Relaxed structures from a DFT study of TaB (Cmcm)

They can include metastable forms and reference structures, such as a clean host or a free molecule. Learned potentials proposed many of the starting structures, and made any amorphous part.

A crystal (TaB), relaxed in rev-vdW-DF2:
{"group": "Cmcm", "cell": {"a": 3.284, "b": 8.69, "c": 3.156}, "sites": [["B", "4c", 0, 0.44, 0.75], ["Ta", "4c", 0, 0.1458, 0.75]]}
